Relaxed structures: I4/mmm In(101) on I4/mcm CuAl2(101)

7 cells of In(101) on 3 of CuAl2(101), with [1-3-1] along [010]; the film is strained by +4.4% and −1.1% in the plane and −2.5% along its normal. The learned potential PET-MAD placed the film on the substrate, for up to three pairs of terminations. DFT then relaxed up to 6 Å on each side of the interface, with the rest of the substrate held and the rest of the film rigid, and the same atoms of each slab alone.

The interface (Al42Cu21In35), relaxed in r2SCAN+rVV10:
98
Lattice="-3.6867 4.721 0 -7.2248 -9.442 0 0 0 38.4" pbc="T T F"
Al -9.953 -5.69 7.148
Al -5.087 -5.69 7.148
Al -3.908 -0.969 7.148
Cu -9.138 -3.355 7.344
Cu -4.272 -3.355 7.344
Cu -3.093 1.366 7.344
Al -7.863 -7.466 7.72
Al -6.683 -2.745 7.72
Al -5.504 1.976 7.72
Al -7.939 -4.984 8.909
Al -6.759 -0.263 8.909
Al -1.893 -0.263 8.909
Cu -10.396 -4.357 9.265
Cu -5.53 -4.357 9.265
Cu -4.351 0.364 9.265
Al -5.524 -6.88 9.623
Al -4.344 -2.159 9.623
Al -3.165 2.562 9.623
Al -8.013 -7.489 10.775
Al -6.834 -2.768 10.775
Al -5.655 1.953 10.775
Cu -6.757 -5.285 11.138
Cu -5.578 -0.564 11.138
Cu -0.712 -0.564 11.138
Al -9.186 -4.609 11.463
Al -4.32 -4.609 11.463
Al -3.141 0.112 11.463
Al -5.53 -6.909 12.648
Al -4.351 -2.188 12.648
Al -3.171 2.533 12.648
Cu -7.963 -6.218 12.988
Cu -6.784 -1.498 12.988
Cu -1.918 -1.498 12.988
Al -6.703 -4.025 13.328
Al -5.524 0.696 13.328
Al -0.658 0.696 13.328
Al -9.224 -4.618 14.498
Al -4.359 -4.607 14.508
Al -3.182 0.1 14.51
Cu -7.961 -2.414 14.849
Cu -1.926 2.292 14.847
Cu -3.102 -2.423 14.859
Al -6.721 -6.455 15.191
Al -5.541 -1.714 15.215
Al -4.361 2.973 15.207
Al -6.719 -4.05 16.393
Al -5.536 0.697 16.437
Al -0.655 0.66 16.361
Cu -9.16 -3.357 16.692
Cu -4.313 -3.338 16.726
Cu -3.122 1.353 16.722
Al -9.104 -5.864 17.054
Al -7.884 -1.098 17.051
Al -3.048 -1.127 17.092
Al -6.718 -6.471 18.148
Al -5.559 -1.718 18.234
Al -4.371 2.996 18.218
Cu -10.332 -4.301 18.64
Cu -5.562 -4.274 18.656
Cu -4.335 0.44 18.725
Al -7.916 -3.28 18.827
Al -1.803 1.215 18.799
Al -3.103 -3.443 18.87
In -8.481 -5.604 20.405
In -2.857 -1.161 20.567
In -5.095 -6.073 20.733
In -3.638 2.036 20.967
In -5.903 -3.122 21.056
In -5.84 -0.111 21.102
In -7.451 -8.675 21.181
In -6.744 -6.687 23.465
In -9.827 -5.581 23.555
In -4.189 -4.798 23.567
In -7.506 -3.46 23.613
In -4.671 -1.526 23.607
In -2.214 0.505 23.59
In -5.303 1.969 23.582
In -8.843 -6.897 26.198
In -6.252 -4.874 26.198
In -9.391 -3.525 26.198
In -3.661 -2.851 26.198
In -6.8 -1.502 26.198
In -1.07 -0.827 26.198
In -4.209 0.521 26.198
In -7.636 -8.461 28.756
In -5.045 -6.437 28.756
In -8.184 -5.088 28.756
In -5.593 -3.065 28.756
In -3.002 -1.042 28.756
In -6.141 0.307 28.756
In -3.55 2.33 28.756
In -6.978 -6.662 31.41
In -10.117 -5.313 31.41
In -4.387 -4.638 31.41
In -7.526 -3.289 31.41
In -4.935 -1.266 31.41
In -2.344 0.757 31.41
In -5.483 2.106 31.41

The strained slab of I4/mmm In(101) alone (In35), relaxed in r2SCAN+rVV10:
35
Lattice="-3.6867 4.721 0 -7.2248 -9.442 0 0 0 24" pbc="T T F"
In -7.444 -8.657 6.768
In -7.992 -5.287 6.772
In -5.403 -3.263 6.768
In -8.539 -1.914 6.768
In -2.811 -1.238 6.767
In -5.948 0.109 6.768
In -3.36 2.136 6.77
In -6.811 -6.806 9.462
In -9.95 -5.456 9.462
In -4.221 -4.783 9.461
In -7.358 -3.43 9.462
In -4.765 -1.409 9.461
In -2.176 0.614 9.461
In -5.318 1.961 9.462
In -8.787 -6.939 11.998
In -6.197 -4.916 11.998
In -9.335 -3.567 11.998
In -3.606 -2.893 11.998
In -6.744 -1.544 11.998
In -1.015 -0.869 11.998
In -4.154 0.48 11.998
In -7.581 -8.502 14.556
In -4.99 -6.479 14.556
In -8.129 -5.13 14.556
In -5.538 -3.107 14.556
In -2.947 -1.084 14.556
In -6.086 0.265 14.556
In -3.495 2.288 14.556
In -6.923 -6.703 17.21
In -10.061 -5.355 17.21
In -4.332 -4.68 17.21
In -7.47 -3.331 17.21
In -4.88 -1.308 17.21
In -2.289 0.715 17.21
In -5.427 2.064 17.21
